Relaxed structures from a DFT study of interstitial H in amorphous In-Ga-Zn oxide (In:Ga:Zn = 5:1:6)

They can include metastable forms and reference structures, such as a clean host or a free molecule. Learned potentials proposed many of the starting structures, and made any amorphous part.

A periodic cell (Ga6HIn30O90Zn36, charge +1), relaxed in r2SCAN:
163
Lattice="12.7285 0 0 0 12.7285 0 0 0 12.7285" pbc="T T T"
O 0.136 5.434 0.337
O 5.271 7.146 0.279
Ga 12.474 7.284 0.285
O 11.745 2.399 0.399
Zn 11.294 4.32 0.387
In 4.785 5.019 0.388
O 8.303 5.938 0.356
In 7.018 10.499 0.505
Zn 4.016 1.187 0.938
O 11.805 9.929 0.922
Zn 9.306 7.413 1.046
O 2.766 5.601 1.126
O 3.364 8.965 1.179
O 2.131 1.173 1.331
In 10.714 11.715 1.436
O 9.731 0.913 1.47
Zn 1.348 12.063 1.533
O 8.739 10.973 1.641
O 5.793 1.323 1.733
In 8.263 4.316 1.799
Zn 5.157 8.369 1.841
O 0.47 7.73 1.946
O 10.317 4.111 2.047
In 7.785 0.497 2.107
O 6.046 4.568 2.058
O 12.358 0.118 2.233
In 1.02 5.557 2.334
O 6.32 9.791 2.332
Zn 1.891 8.966 2.426
In 11.278 2.109 2.484
O 9.989 8.022 2.721
Zn 11.779 8.988 2.821
O 0.317 3.398 2.9
O 7.877 2.6 3.029
Zn 8.829 9.646 3.024
O 1.467 10.802 3.016
In 1.871 2.042 3.266
In 5.729 2.746 3.359
O 5.131 7.15 3.358
O 3.647 3.035 3.525
Ga 6.278 5.761 3.517
O 8.111 5.778 3.453
O 10.692 10.864 3.618
O 12.114 6.107 3.704
O 4.538 12.019 3.88
O 7.715 12.33 3.927
Zn 12.634 11.927 3.998
In 10.064 6.271 4.097
O 1.872 5.631 4.233
O 2.404 8.499 4.316
In 6.334 10.766 4.273
O 10.525 1.409 4.364
O 1.515 0.419 4.53
Zn 9.187 2.876 4.462
In 3.011 10.808 4.461
Zn 9.53 12.465 4.5
Ga 4.093 7.827 4.715
O 5.531 4.643 4.813
Zn 0.758 7.265 4.812
O 8.18 9.559 4.834
In 12.636 4.384 4.875
O 12.403 8.932 4.86
O 5.943 1.711 5.122
O 10.563 4.307 5.072
In 3.308 4.45 5.071
O 4.775 9.49 5.091
Zn 4.786 0.287 5.517
O 1.465 3.058 5.457
In 10.484 9.872 5.578
O 9.995 7.599 5.813
O 12.229 11.55 5.89
Ga 1.591 1.31 6.142
O 8.293 3.394 6.103
O 4.048 6.595 6.075
Zn 8.118 8.225 6.252
O 5.961 11.574 6.345
O 0.188 5.966 6.428
O 9.573 11.74 6.367
Ga 7.005 2.201 6.481
In 0.707 9.989 6.517
O 2.641 10.968 6.563
O 3.374 1.043 6.745
In 5.706 5.275 6.822
Zn 10.068 3.673 6.871
Zn 4.774 10.202 7.031
O 7.352 6.609 7.097
In 11.224 0.236 7.163
O 3.229 4.337 7.216
In 11.412 7.122 7.328
O 0.448 1.044 7.528
O 5.819 3.238 7.473
Zn 3.091 7.588 7.491
O 11.411 9.29 7.522
In 7.729 11.556 7.476
Zn 1.414 5.065 7.609
O 7.615 0.926 7.675
Zn 3.953 2.57 7.72
O 1.41 8.52 7.69
O 7.774 9.457 7.747
O 10.478 2.081 7.905
O 10.307 5.305 7.982
O 4.616 8.62 8.063
Zn 3.151 12.222 8.079
Zn 8.408 5.622 8.44
Zn 6.272 7.667 8.44
O 0.492 3.855 8.861
O 5.557 5.779 8.888
O 2.186 6.422 8.888
O 4.582 11.292 9.048
O 10.981 11.898 8.961
In 8.779 1.83 9.122
Ga 11.245 10.108 9.191
In 0.889 1.916 9.436
Zn 6.158 3.165 9.415
O 8.057 3.812 9.375
O 2.576 0.686 9.491
In 3.678 5.16 9.45
O 11.962 6.943 9.46
O 4.185 3.158 9.591
In 11.601 4.827 9.581
Zn 8.027 9.568 9.698
In 1.214 8.162 9.774
O 7.617 11.528 9.796
Zn 4.705 9.457 9.905
O 8.597 6.527 10.227
O 6.462 8.503 10.197
O 9.902 9.281 10.174
O 0.053 9.906 10.204
O 6.59 1.512 10.396
H 6.025 5.344 10.442
Zn 10.313 7.373 10.49
In 5.668 12.267 10.554
Zn 11.334 12.634 10.718
O 9.72 1.153 10.803
O 3.132 8.902 10.847
O 0.31 0.648 11.046
Zn 3.543 2.21 11.113
Zn 2.185 12.462 11.11
O 10.595 4.365 11.276
In 8.516 4.666 11.303
Zn 8.668 12.254 11.284
O 1.732 2.956 11.428
O 6.33 5.134 11.367
O 3.385 5.595 11.429
O 4.068 0.416 11.813
In 7.021 7.271 11.777
O 1.027 7.954 11.922
O 5.385 10.577 11.903
O 10.337 11.518 12.004
Zn 0.345 9.985 12.135
Zn 10.129 9.575 12.219
Zn 1.852 4.653 12.276
In 6.455 1.945 12.444
In 3.107 7.449 12.424
O 10.788 7.581 12.411
Zn 3.562 10.299 12.43
Zn 9.916 1.96 12.526
O 1.831 11.22 12.535
O 8.233 8.821 12.638
Zn 0.739 1.791 12.653
O 4.621 2.986 12.651
O 8.213 3.066 12.694
O 7.288 12.639 12.661

A periodic cell (Ga6HIn30O90Zn36, charge +1), relaxed in HSE06:
163
Lattice="12.7285 0 0 0 12.7285 0 0 0 12.7285" pbc="T T T"
O 7.344 12.637 0.039
O 5.239 7.114 0.274
Ga 12.462 7.314 0.299
O 11.729 2.382 0.405
Zn 11.288 4.308 0.397
In 4.754 5.014 0.402
O 0.106 5.455 0.353
O 8.294 5.898 0.352
In 7.054 10.491 0.517
Zn 3.995 1.207 0.917
Zn 9.244 7.426 1.031
O 11.928 9.984 0.967
O 2.744 5.579 1.126
O 3.369 8.954 1.171
O 2.119 1.187 1.335
O 9.002 10.577 1.374
In 10.757 11.72 1.43
O 9.723 0.871 1.491
Zn 1.351 12.055 1.536
O 5.759 1.385 1.744
In 8.251 4.326 1.792
Zn 5.17 8.361 1.826
O 10.288 4.051 2.04
O 0.484 7.73 1.953
In 7.752 0.665 2.121
O 6.022 4.577 2.071
O 12.363 0.123 2.25
In 1.007 5.575 2.334
O 6.33 9.8 2.311
Zn 1.894 8.986 2.422
In 11.277 2.096 2.482
O 10.004 7.968 2.715
Zn 11.764 8.994 2.8
O 0.309 3.408 2.909
O 7.847 2.643 3.044
Zn 8.878 9.642 3.041
O 1.516 10.825 3.045
In 1.856 2.067 3.247
In 5.693 2.787 3.389
O 5.17 7.168 3.37
Ga 6.287 5.761 3.524
O 8.116 5.759 3.463
O 3.625 3.026 3.603
O 10.699 10.835 3.632
O 12.109 6.107 3.705
O 7.834 12.133 3.676
O 4.556 11.982 3.903
Zn 12.679 11.928 4.011
In 10.064 6.292 4.107
O 1.872 5.654 4.219
O 10.486 1.426 4.334
O 2.446 8.514 4.307
In 6.352 10.746 4.258
O 1.468 0.5 4.527
Zn 9.194 2.921 4.459
In 3.053 10.754 4.478
Zn 9.554 12.45 4.467
Ga 4.119 7.821 4.72
O 5.518 4.648 4.817
Zn 0.756 7.272 4.809
O 8.18 9.544 4.827
In 12.624 4.408 4.87
O 12.428 8.941 4.888
O 6.052 1.642 5.069
O 10.564 4.336 5.078
In 3.273 4.479 5.096
O 4.814 9.473 5.11
Zn 4.801 0.296 5.506
O 1.433 3.123 5.507
In 10.511 9.876 5.593
O 10.003 7.607 5.825
O 12.236 11.544 5.902
Ga 1.583 1.361 6.137
O 8.306 3.383 6.12
O 4.044 6.587 6.072
Zn 8.127 8.236 6.27
O 6.017 11.582 6.322
O 9.578 11.753 6.347
O 0.178 5.981 6.439
Ga 7.022 2.187 6.48
In 0.709 9.991 6.536
O 2.623 10.977 6.543
O 3.374 1.063 6.716
In 5.7 5.262 6.822
Zn 10.084 3.678 6.873
Zn 4.835 10.213 7.035
O 7.34 6.6 7.101
In 11.243 0.219 7.168
O 3.222 4.348 7.226
In 11.405 7.124 7.34
O 5.814 3.217 7.444
O 0.452 1.061 7.525
Zn 3.082 7.588 7.495
O 11.397 9.285 7.543
In 7.759 11.564 7.484
Zn 1.388 5.052 7.629
O 7.623 0.928 7.7
Zn 3.941 2.581 7.718
O 1.416 8.544 7.718
O 7.788 9.483 7.756
O 10.488 2.059 7.876
O 10.307 5.301 7.992
O 4.612 8.62 8.04
Zn 3.136 12.234 8.054
Zn 6.247 7.646 8.43
Zn 8.409 5.616 8.452
O 0.453 3.863 8.893
O 5.54 5.759 8.873
O 2.18 6.421 8.894
O 10.991 11.888 8.949
O 4.575 11.294 9.025
In 8.821 1.838 9.103
Ga 11.225 10.098 9.221
In 0.891 1.929 9.425
Zn 6.159 3.114 9.394
O 8.05 3.782 9.389
O 2.574 0.706 9.468
In 3.672 5.169 9.458
O 11.923 6.954 9.474
O 4.19 3.177 9.582
In 11.579 4.858 9.604
Zn 7.998 9.568 9.718
In 1.197 8.157 9.78
O 7.613 11.534 9.829
Zn 4.677 9.445 9.877
O 8.595 6.502 10.234
O 6.427 8.485 10.172
O 9.874 9.315 10.22
O 0.05 9.894 10.201
O 6.548 1.476 10.42
H 6.021 5.305 10.421
Zn 10.278 7.421 10.544
In 5.653 12.247 10.536
Zn 11.34 12.653 10.693
O 9.707 1.166 10.797
O 3.13 8.898 10.856
O 0.318 0.672 11.019
Zn 3.542 2.236 11.102
Zn 2.192 12.488 11.101
O 10.579 4.367 11.282
In 8.506 4.647 11.312
O 6.318 5.124 11.348
Zn 8.681 12.264 11.312
O 1.729 2.969 11.429
O 3.367 5.601 11.429
In 6.958 7.224 11.735
O 4.072 0.439 11.798
O 1.025 7.93 11.916
O 5.409 10.617 11.922
O 10.396 11.557 11.994
Zn 0.358 10.006 12.122
Zn 1.822 4.673 12.271
Zn 10.021 9.636 12.346
In 6.428 1.929 12.436
In 3.095 7.448 12.422
Zn 3.582 10.294 12.433
Zn 9.895 1.939 12.545
O 10.775 7.654 12.454
O 1.859 11.239 12.525
Zn 0.726 1.803 12.636
O 4.621 3.001 12.641
O 8.108 8.724 12.583
O 8.182 3.042 12.703

A periodic cell (Ga6HIn30O90Zn36, charge -1), relaxed in r2SCAN:
163
Lattice="12.7285 0 0 0 12.7285 0 0 0 12.7285" pbc="T T T"
O 8.195 2.936 0.085
O 5.24 7.133 0.212
O 0.095 5.424 0.32
Ga 12.456 7.283 0.305
O 11.715 2.345 0.443
In 4.886 5.002 0.372
O 8.302 5.882 0.406
Zn 11.279 4.281 0.494
In 7.01 10.418 0.465
Zn 3.963 1.243 0.964
O 2.754 5.567 1.044
Zn 9.187 7.438 1.031
O 3.351 8.952 1.147
O 12.058 10.036 1.074
O 9.001 10.493 1.285
O 2.095 1.182 1.377
O 9.713 0.81 1.515
In 10.758 11.674 1.452
Zn 1.298 12.058 1.513
O 5.751 1.401 1.757
Zn 5.148 8.306 1.806
In 8.183 4.334 1.867
O 0.481 7.678 1.959
In 7.723 0.691 2.114
O 10.258 4.018 2.111
O 6.034 4.628 2.146
O 12.347 0.146 2.304
In 1.028 5.511 2.3
O 6.333 9.736 2.296
Zn 1.865 8.984 2.383
In 11.237 2.068 2.542
O 9.999 7.99 2.696
Zn 11.788 8.961 2.817
O 0.268 3.362 2.909
Zn 8.854 9.653 2.994
O 1.455 10.823 3.004
O 7.855 2.615 3.123
In 1.844 2.054 3.347
O 4.949 7.062 3.258
In 5.68 2.867 3.423
O 8.147 5.748 3.471
O 10.652 10.868 3.615
O 7.807 12.09 3.624
O 3.605 3.02 3.686
O 12.084 6.079 3.705
Ga 6.329 5.977 3.845
O 4.524 12.039 3.865
Zn 12.635 11.914 4.017
In 10.062 6.274 4.094
O 1.801 5.523 4.207
In 6.289 10.748 4.21
O 2.321 8.525 4.274
O 10.426 1.388 4.433
In 2.967 10.847 4.438
Zn 9.17 2.936 4.524
Zn 9.492 12.408 4.486
O 1.55 0.374 4.586
Ga 4.026 7.81 4.662
Zn 0.771 7.237 4.791
O 8.207 9.618 4.79
In 12.628 4.384 4.896
O 5.52 4.546 4.85
O 12.346 8.911 4.865
O 4.7 9.497 4.993
O 6.07 1.608 5.081
O 10.54 4.29 5.157
In 3.35 4.566 5.206
Zn 4.754 0.323 5.49
O 1.373 3.003 5.487
O 6.628 6.848 5.559
In 10.42 9.805 5.571
O 9.931 7.566 5.835
O 12.185 11.55 5.891
O 3.69 6.597 5.957
Zn 7.959 8.122 6
Ga 1.587 1.299 6.193
O 8.167 3.465 6.181
O 5.946 11.525 6.292
O 0.186 5.986 6.449
O 9.511 11.66 6.369
In 0.656 9.986 6.505
Ga 6.988 2.077 6.55
O 2.613 10.982 6.56
In 6.492 5.034 6.68
O 3.4 1.073 6.771
Zn 4.65 10.209 6.923
Zn 10.045 3.665 6.956
In 11.168 0.217 7.157
O 3.117 4.28 7.31
H 8.041 6.177 7.314
In 11.381 7.093 7.36
Zn 2.947 7.575 7.402
O 11.332 9.261 7.538
In 7.678 11.407 7.467
O 0.426 0.998 7.571
O 5.9 3.153 7.596
O 7.636 0.785 7.669
Zn 1.372 5.065 7.697
O 1.304 8.543 7.719
O 7.607 9.226 7.682
Zn 4.011 2.61 7.793
O 10.345 2.006 7.889
O 4.443 8.669 7.986
O 10.42 5.24 8.074
Zn 3.171 12.257 8.085
Zn 6.159 7.781 8.182
O 5.723 5.902 8.463
Zn 8.53 5.558 8.655
O 0.418 3.842 8.904
O 2.204 6.441 8.913
O 4.589 11.316 9.039
O 10.965 11.875 8.953
In 8.672 1.737 9.184
Ga 11.2 10.083 9.212
In 3.914 5.331 9.303
In 0.892 1.927 9.449
O 2.614 0.742 9.501
O 8.161 3.758 9.46
O 11.947 6.959 9.533
O 4.235 3.281 9.633
Zn 6.188 3.477 9.667
In 11.618 4.849 9.744
Zn 7.941 9.443 9.698
In 1.202 8.157 9.796
Zn 4.646 9.452 9.841
O 7.624 11.443 9.794
O 6.344 8.413 10.08
O 9.821 9.283 10.172
O 0.009 9.89 10.222
O 8.661 6.468 10.342
O 6.612 1.518 10.392
Zn 10.317 7.418 10.58
In 5.681 12.266 10.55
Zn 11.362 12.626 10.692
O 9.709 1.095 10.83
O 3.101 8.913 10.836
O 0.325 0.651 11.05
Zn 3.548 2.281 11.086
Zn 2.231 12.514 11.128
O 3.438 5.616 11.319
Zn 8.699 12.181 11.321
O 1.705 2.945 11.436
O 10.573 4.315 11.387
In 8.485 4.576 11.44
O 6.333 4.911 11.367
In 6.89 7.075 11.594
O 4.111 0.472 11.813
O 1.014 7.942 11.937
O 5.367 10.582 11.873
O 10.435 11.484 11.984
Zn 0.32 10.004 12.136
Zn 1.923 4.667 12.189
Zn 9.905 9.603 12.29
In 6.385 1.935 12.43
In 3.104 7.412 12.394
Zn 3.546 10.275 12.404
O 10.772 7.717 12.482
O 8.032 8.649 12.482
O 1.847 11.251 12.512
Zn 9.906 1.894 12.564
Zn 0.723 1.802 12.681
O 4.547 2.975 12.695
O 7.311 12.576 12.715

A periodic cell (Ga6HIn30O90Zn36, charge -1), relaxed in HSE06:
163
Lattice="12.7285 0 0 0 12.7285 0 0 0 12.7285" pbc="T T T"
O 7.314 12.576 0.013
O 8.182 2.938 0.08
O 5.245 7.122 0.207
O 0.091 5.425 0.341
Ga 12.462 7.28 0.304
O 11.702 2.334 0.437
In 4.903 5.001 0.365
O 8.312 5.87 0.415
Zn 11.278 4.27 0.489
In 7.014 10.425 0.477
Zn 3.961 1.253 0.948
O 2.758 5.567 1.039
Zn 9.19 7.437 1.025
O 3.352 8.935 1.135
O 12.051 10.037 1.068
O 9.004 10.485 1.29
O 2.092 1.194 1.385
In 10.748 11.668 1.447
O 9.7 0.797 1.514
Zn 1.306 12.066 1.528
O 5.749 1.406 1.762
Zn 5.151 8.299 1.802
In 8.181 4.328 1.866
O 0.48 7.683 1.957
In 7.72 0.702 2.132
O 10.242 3.979 2.097
O 6.035 4.624 2.144
O 12.328 0.127 2.29
In 1.034 5.524 2.293
O 6.313 9.753 2.288
Zn 1.866 8.99 2.369
In 11.234 2.053 2.527
O 9.994 7.98 2.702
Zn 11.775 8.961 2.811
O 0.261 3.366 2.908
Zn 8.877 9.656 3.008
O 1.478 10.833 3.021
O 7.835 2.621 3.119
In 1.842 2.086 3.335
O 4.986 7.066 3.264
In 5.669 2.877 3.424
O 8.16 5.734 3.471
O 10.65 10.845 3.63
O 7.801 12.1 3.628
O 3.598 3.033 3.699
O 12.075 6.083 3.697
Ga 6.346 5.966 3.853
O 4.518 12.003 3.879
Zn 12.656 11.933 4.026
In 10.06 6.281 4.102
O 1.798 5.536 4.189
In 6.298 10.748 4.207
O 2.36 8.534 4.252
O 10.41 1.391 4.396
In 2.998 10.775 4.434
Zn 9.172 2.946 4.506
Zn 9.496 12.398 4.491
O 1.49 0.453 4.576
Ga 4.051 7.8 4.658
Zn 0.774 7.24 4.784
O 8.206 9.63 4.793
In 12.621 4.401 4.878
O 5.51 4.553 4.854
O 12.371 8.916 4.881
O 4.735 9.477 5.004
O 6.048 1.624 5.084
O 10.546 4.297 5.153
In 3.335 4.58 5.204
Zn 4.746 0.319 5.479
O 1.365 3.061 5.508
O 6.651 6.828 5.563
In 10.441 9.806 5.583
O 9.939 7.571 5.833
O 3.667 6.605 5.946
O 12.193 11.542 5.905
Zn 7.956 8.137 6
Ga 1.571 1.348 6.186
O 8.167 3.455 6.174
O 5.958 11.528 6.291
O 9.524 11.653 6.381
Ga 6.988 2.076 6.542
O 0.179 5.992 6.451
In 0.665 9.986 6.51
O 2.614 10.979 6.529
In 6.479 5.029 6.682
O 3.381 1.085 6.759
Zn 10.044 3.652 6.943
Zn 4.665 10.211 6.924
In 11.184 0.198 7.178
O 3.12 4.292 7.301
H 8.014 6.159 7.333
In 11.37 7.078 7.355
Zn 2.958 7.582 7.413
O 11.336 9.241 7.541
In 7.682 11.412 7.457
O 0.418 1.028 7.564
O 5.911 3.153 7.593
O 7.637 0.788 7.666
Zn 1.362 5.053 7.701
O 1.334 8.584 7.747
O 7.605 9.24 7.683
Zn 4.018 2.625 7.773
O 10.336 1.98 7.871
O 4.457 8.673 7.989
O 10.415 5.228 8.068
Zn 3.164 12.272 8.071
Zn 6.16 7.771 8.202
O 5.696 5.893 8.451
Zn 8.532 5.536 8.676
O 0.41 3.839 8.931
O 2.205 6.441 8.91
O 4.571 11.325 9.046
O 11.003 11.853 8.956
In 8.677 1.735 9.171
Ga 11.208 10.061 9.215
In 3.905 5.328 9.302
In 0.89 1.926 9.449
O 2.596 0.747 9.492
O 8.161 3.737 9.482
O 11.933 6.943 9.521
O 4.237 3.29 9.623
Zn 6.188 3.459 9.671
In 11.602 4.846 9.734
Zn 7.936 9.455 9.691
In 1.204 8.146 9.799
Zn 4.642 9.451 9.836
O 7.614 11.449 9.786
O 6.349 8.41 10.091
O 9.82 9.281 10.171
O 0.004 9.856 10.234
O 6.597 1.499 10.411
O 8.66 6.462 10.355
In 5.668 12.262 10.545
Zn 10.314 7.42 10.587
Zn 11.35 12.622 10.697
O 9.696 1.096 10.818
O 3.106 8.903 10.844
O 0.316 0.662 11.039
Zn 3.557 2.29 11.079
Zn 2.226 12.526 11.13
O 3.442 5.618 11.313
Zn 8.68 12.193 11.321
O 1.714 2.944 11.442
O 10.568 4.335 11.378
In 8.481 4.578 11.45
O 6.344 4.932 11.372
In 6.896 7.08 11.598
O 4.101 0.477 11.805
O 1.024 7.916 11.932
O 5.379 10.603 11.883
O 10.418 11.491 11.988
Zn 0.343 9.998 12.143
Zn 1.933 4.668 12.189
Zn 9.907 9.605 12.291
In 6.392 1.916 12.442
In 3.116 7.402 12.388
Zn 3.555 10.266 12.405
O 10.781 7.718 12.486
O 8.024 8.652 12.492
O 1.855 11.255 12.518
Zn 9.886 1.883 12.568
Zn 0.715 1.81 12.673
O 4.573 2.979 12.684

A periodic cell (Ga6HIn30O90Zn36, charge +1), relaxed in r2SCAN:
163
Lattice="12.7285 0 0 0 12.7285 0 0 0 12.7285" pbc="T T T"
O 7.323 12.597 0.034
O 8.178 2.989 0.058
In 4.835 4.98 0.266
O 0.081 5.448 0.341
O 5.217 7.113 0.266
Ga 12.441 7.31 0.339
O 8.237 5.892 0.416
O 11.711 2.387 0.453
Zn 11.256 4.315 0.475
In 7.017 10.441 0.485
Zn 3.971 1.202 0.953
Zn 9.166 7.452 1.018
O 2.748 5.57 1.075
O 12.004 10.027 1.06
O 3.352 8.972 1.173
O 8.998 10.501 1.325
O 2.107 1.208 1.39
O 9.71 0.854 1.543
In 10.747 11.702 1.47
Zn 1.318 12.083 1.526
O 5.743 1.373 1.784
In 8.219 4.318 1.847
Zn 5.143 8.361 1.816
O 0.477 7.704 1.988
In 7.725 0.653 2.142
O 10.27 4.076 2.133
O 5.993 4.57 2.075
O 12.352 0.156 2.308
In 1.028 5.534 2.326
O 6.341 9.763 2.318
Zn 1.853 9.015 2.396
In 11.265 2.091 2.544
O 9.976 7.968 2.7
Zn 11.761 8.986 2.819
O 0.292 3.392 2.914
Zn 8.829 9.633 3.031
O 1.473 10.846 3.019
O 7.834 2.632 3.123
In 1.87 2.083 3.35
In 5.673 2.792 3.426
O 5.073 7.176 3.366
Ga 6.22 5.797 3.489
O 8.059 5.743 3.565
O 10.64 10.85 3.619
O 3.638 3.056 3.742
O 12.095 6.087 3.713
O 7.825 12.083 3.676
O 4.551 12.028 3.897
Zn 12.679 11.947 4.022
In 10.057 6.283 4.083
O 1.847 5.594 4.227
O 2.344 8.541 4.29
In 6.309 10.729 4.264
O 10.448 1.419 4.432
Zn 9.18 2.938 4.506
In 2.984 10.854 4.465
Zn 9.524 12.437 4.487
O 1.579 0.401 4.584
Ga 4.007 7.846 4.71
Zn 0.749 7.268 4.779
O 8.142 9.512 4.824
In 12.617 4.397 4.896
O 5.554 4.687 4.856
O 12.402 8.96 4.872
O 6.061 1.618 5.113
O 10.514 4.315 5.136
O 4.723 9.501 5.077
In 3.312 4.561 5.246
Zn 4.756 0.303 5.524
O 1.377 3.024 5.47
In 10.501 9.868 5.572
O 10.067 7.604 5.809
O 12.203 11.588 5.887
O 3.791 6.62 6.047
Ga 1.588 1.319 6.194
O 8.185 3.4 6.204
Zn 8.22 8.207 6.236
O 5.992 11.569 6.335
O 0.196 5.978 6.436
O 9.543 11.693 6.353
In 0.674 10.035 6.533
Ga 7.02 1.973 6.579
In 6.596 4.815 6.64
O 2.618 10.978 6.591
O 3.393 1.06 6.778
Zn 10.098 3.693 6.943
Zn 4.707 10.259 7.001
O 7.589 6.57 7.146
In 11.178 0.249 7.172
O 3.056 4.235 7.327
H 4.664 6.19 7.281
In 11.488 7.175 7.369
Zn 2.919 7.668 7.46
In 7.74 11.436 7.511
O 0.434 1.025 7.575
O 5.904 3.072 7.607
O 11.336 9.329 7.559
O 7.731 0.785 7.731
Zn 1.326 5.065 7.704
O 1.225 8.516 7.72
Zn 3.993 2.579 7.798
O 7.712 9.347 7.776
O 10.401 2.07 7.911
O 10.4 5.321 8.018
O 4.512 8.647 7.977
O 5.244 5.901 8.066
Zn 3.14 12.261 8.11
Zn 6.252 7.754 8.182
Zn 8.597 5.742 8.599
O 0.39 3.869 8.94
O 2.171 6.458 8.91
O 4.566 11.292 9.037
O 10.945 11.922 8.973
In 8.732 1.834 9.204
Ga 11.194 10.132 9.241
O 8.111 3.857 9.363
In 3.74 5.215 9.386
O 2.598 0.754 9.522
In 0.869 1.944 9.465
O 11.939 6.981 9.545
O 4.227 3.228 9.643
Zn 6.177 3.384 9.688
In 11.563 4.878 9.726
In 1.18 8.171 9.833
Zn 4.65 9.413 9.848
Zn 7.939 9.468 9.79
O 7.607 11.452 9.864
O 6.345 8.352 10.05
O 9.839 9.329 10.227
O 0.019 9.926 10.232
O 8.646 6.532 10.342
O 6.633 1.521 10.404
In 5.671 12.245 10.543
Zn 10.319 7.463 10.6
Zn 11.35 12.659 10.719
O 3.101 8.896 10.848
O 9.706 1.14 10.853
O 0.319 0.669 11.071
Zn 3.525 2.223 11.102
Zn 2.195 12.496 11.126
O 6.273 4.978 11.259
Zn 8.696 12.216 11.332
O 1.712 2.959 11.446
O 10.521 4.343 11.373
In 8.433 4.624 11.385
O 3.376 5.614 11.363
In 6.867 7.114 11.645
O 4.115 0.429 11.819
O 5.382 10.553 11.871
O 0.999 7.964 11.967
O 10.423 11.535 12.016
Zn 1.842 4.671 12.245
Zn 0.315 10.028 12.153
Zn 9.948 9.636 12.341
In 3.074 7.429 12.441
Zn 3.556 10.289 12.408
In 6.407 1.894 12.452
O 10.755 7.71 12.505
O 8.026 8.678 12.484
O 1.85 11.253 12.533
Zn 9.896 1.927 12.586
Zn 0.718 1.821 12.692
O 4.576 2.943 12.672

A periodic cell (Ga6HIn30O90Zn36, charge +1), relaxed in HSE06:
163
Lattice="12.7285 0 0 0 12.7285 0 0 0 12.7285" pbc="T T T"
O 8.168 2.987 0.053
O 7.322 12.598 0.059
In 4.851 4.979 0.253
O 5.224 7.1 0.256
Ga 12.447 7.303 0.336
O 0.08 5.445 0.36
O 8.25 5.878 0.422
O 11.701 2.368 0.451
Zn 11.262 4.296 0.474
In 7.017 10.444 0.496
Zn 3.966 1.211 0.937
Zn 9.17 7.449 1.012
O 2.748 5.573 1.067
O 12.003 10.035 1.063
O 3.345 8.95 1.158
O 8.995 10.488 1.333
O 2.103 1.218 1.399
O 9.697 0.836 1.544
In 10.733 11.69 1.469
Zn 1.323 12.087 1.543
O 5.739 1.381 1.787
In 8.22 4.308 1.843
Zn 5.137 8.35 1.811
O 0.471 7.708 1.985
O 10.256 4.029 2.121
O 5.994 4.57 2.073
In 7.719 0.662 2.156
O 12.329 0.13 2.305
In 1.032 5.547 2.321
O 6.291 9.792 2.298
Zn 1.853 9.018 2.388
In 11.262 2.07 2.533
O 9.973 7.954 2.705
Zn 11.745 8.983 2.808
O 0.284 3.397 2.914
O 1.5 10.855 3.041
O 7.814 2.637 3.118
Zn 8.855 9.633 3.055
In 1.87 2.12 3.338
In 5.663 2.798 3.423
O 5.106 7.177 3.371
Ga 6.235 5.787 3.484
O 8.073 5.73 3.56
O 10.62 10.809 3.639
O 12.086 6.09 3.708
O 7.813 12.097 3.682
O 3.634 3.076 3.751
O 4.547 11.999 3.911
Zn 12.717 11.971 4.037
In 10.056 6.293 4.092
O 1.845 5.607 4.212
O 2.38 8.542 4.27
In 6.311 10.722 4.256
O 10.428 1.42 4.4
Zn 9.181 2.951 4.488
In 3.021 10.785 4.46
Zn 9.523 12.423 4.493
O 1.528 0.483 4.576
Ga 4.031 7.832 4.706
Zn 0.753 7.268 4.777
O 8.089 9.503 4.81
In 12.608 4.413 4.879
O 5.554 4.701 4.857
O 12.435 8.962 4.897
O 6.035 1.644 5.122
O 10.519 4.326 5.135
O 4.746 9.481 5.088
In 3.297 4.578 5.243
Zn 4.753 0.301 5.516
O 1.368 3.083 5.487
In 10.548 9.874 5.593
O 10.063 7.622 5.807
O 12.214 11.575 5.899
O 3.782 6.622 6.043
Ga 1.578 1.371 6.189
O 8.179 3.405 6.195
Zn 8.213 8.223 6.238
O 5.996 11.572 6.335
O 0.186 5.991 6.44
O 9.556 11.677 6.364
In 0.699 10.033 6.538
Ga 7.018 1.983 6.574
In 6.592 4.818 6.63
O 2.624 10.987 6.559
O 3.379 1.08 6.769
Zn 10.093 3.681 6.933
Zn 4.717 10.26 7.003
In 11.196 0.229 7.19
O 7.583 6.56 7.156
O 3.057 4.249 7.317
H 4.66 6.181 7.283
In 11.463 7.156 7.365
Zn 2.939 7.668 7.477
In 7.739 11.444 7.495
O 0.427 1.055 7.566
O 5.92 3.087 7.608
O 11.352 9.301 7.567
O 7.725 0.79 7.724
Zn 1.312 5.053 7.706
Zn 4.006 2.601 7.78
O 1.283 8.575 7.762
O 7.713 9.366 7.773
O 10.385 2.041 7.885
O 10.393 5.307 8.018
O 4.532 8.65 7.982
O 5.233 5.896 8.063
Zn 3.141 12.281 8.098
Zn 6.256 7.745 8.198
Zn 8.59 5.722 8.611
O 2.164 6.453 8.911
O 0.375 3.861 8.956
O 4.552 11.302 9.043
O 10.986 11.9 8.973
In 8.738 1.828 9.189
Ga 11.205 10.11 9.246
O 8.12 3.834 9.384
In 3.731 5.218 9.378
O 2.583 0.763 9.515
In 0.867 1.942 9.462
O 11.925 6.967 9.531
O 4.231 3.246 9.632
Zn 6.182 3.37 9.697
In 11.553 4.878 9.72
In 1.181 8.164 9.837
Zn 4.651 9.412 9.848
Zn 7.935 9.486 9.779
O 7.595 11.464 9.86
O 6.355 8.348 10.061
O 9.836 9.326 10.223
O 8.648 6.519 10.35
O 0.012 9.895 10.251
O 6.612 1.505 10.424
In 5.659 12.243 10.541
Zn 10.315 7.464 10.607
Zn 11.339 12.652 10.723
O 9.694 1.14 10.84
O 3.107 8.881 10.854
O 0.311 0.677 11.057
Zn 3.534 2.235 11.09
Zn 2.191 12.509 11.129
O 6.292 4.986 11.268
Zn 8.676 12.229 11.335
O 1.718 2.959 11.449
O 10.524 4.358 11.367
In 8.439 4.62 11.394
O 3.389 5.611 11.356
In 6.877 7.112 11.647
O 4.103 0.436 11.81
O 5.39 10.573 11.877
O 1.009 7.937 11.962
O 10.404 11.539 12.022
Zn 1.852 4.673 12.244
Zn 0.334 10.022 12.164
Zn 9.938 9.638 12.337
In 3.084 7.415 12.432
Zn 3.561 10.275 12.41
In 6.411 1.885 12.462
O 10.765 7.715 12.509
O 8.017 8.676 12.496
O 1.857 11.257 12.54
Zn 9.879 1.911 12.591
Zn 0.712 1.826 12.681
O 4.597 2.948 12.662
